Relaxed crystal structures

Fe2TaGa (Fm-3m), no spin, relaxed in r2SCAN:
{"group": "Fm-3m", "cell": {"a": 5.862}, "sites": [["Ga", "4a", 0, 0, 0], ["Ta", "4b", 0.5, 0.5, 0.5], ["Fe", "8c", 0.25, 0.25, 0.25]]}

WIrGa (F-43m), relaxed in r2SCAN:
{"group": "F-43m", "cell": {"a": 5.904}, "sites": [["Ga", "4a", 0, 0, 0], ["W", "4b", 0.5, 0.5, 0.5], ["Ir", "4c", 0.25, 0.25, 0.25]]}

GaAl4As5 (I-4), relaxed in r2SCAN:
{"group": "I-4", "cell": {"a": 8.974, "c": 5.677}, "sites": [["Ga", "2a", 0, 0, 0], ["Al", "8g", 0.4, 0.2001, -0.0004], ["As", "8g", 0.2002, 0.1, 0.2499], ["As", "2c", 0, 0.5, 0.25]]}

GaAl2As3 (Imm2), relaxed in r2SCAN:
{"group": "Imm2", "cell": {"a": 4.015, "b": 12.046, "c": 5.669}, "sites": [["Ga", "2a", 0, 0, 0], ["Al", "4d", 0, 0.3334, -0.0004], ["As", "4d", 0, 0.1667, 0.2499], ["As", "2b", 0, 0.5, 0.2495]]}

GaAl3As4 (R3m), relaxed in r2SCAN:
{"group": "R3m", "cell": {"a": 4.013, "c": 39.317}, "sites": [["Ga", "3a", 0, 0, 0], ["Al", "3a", 0, 0, 0.2499], ["Al", "3a", 0, 0, 0.4999], ["Al", "3a", 0, 0, 0.7497], ["As", "3a", 0, 0, 0.0625], ["As", "3a", 0, 0, 0.3124], ["As", "3a", 0, 0, 0.5624], ["As", "3a", 0, 0, 0.8123]]}

GaAl3As4 (P63mc), relaxed in r2SCAN:
{"group": "P6_3mc", "cell": {"a": 8.009, "c": 6.587}, "sites": [["Ga", "2b", "1/3", "2/3", 0], ["Al", "6c", 0.8332, 0.1668, -0.0009], ["As", "2b", "1/3", "2/3", 0.3743], ["As", "6c", 0.8334, 0.1666, 0.3733]]}

GaAl3As4 (P-4m2), relaxed in r2SCAN:
{"group": "P-4m2", "cell": {"a": 4.014, "c": 11.346}, "sites": [["Ga", "1a", 0, 0, 0], ["Al", "2f", 0.5, 0.5, 0.2497], ["Al", "1d", 0, 0, 0.5], ["As", "2g", 0, 0.5, 0.1251], ["As", "2g", 0, 0.5, 0.6252]]}
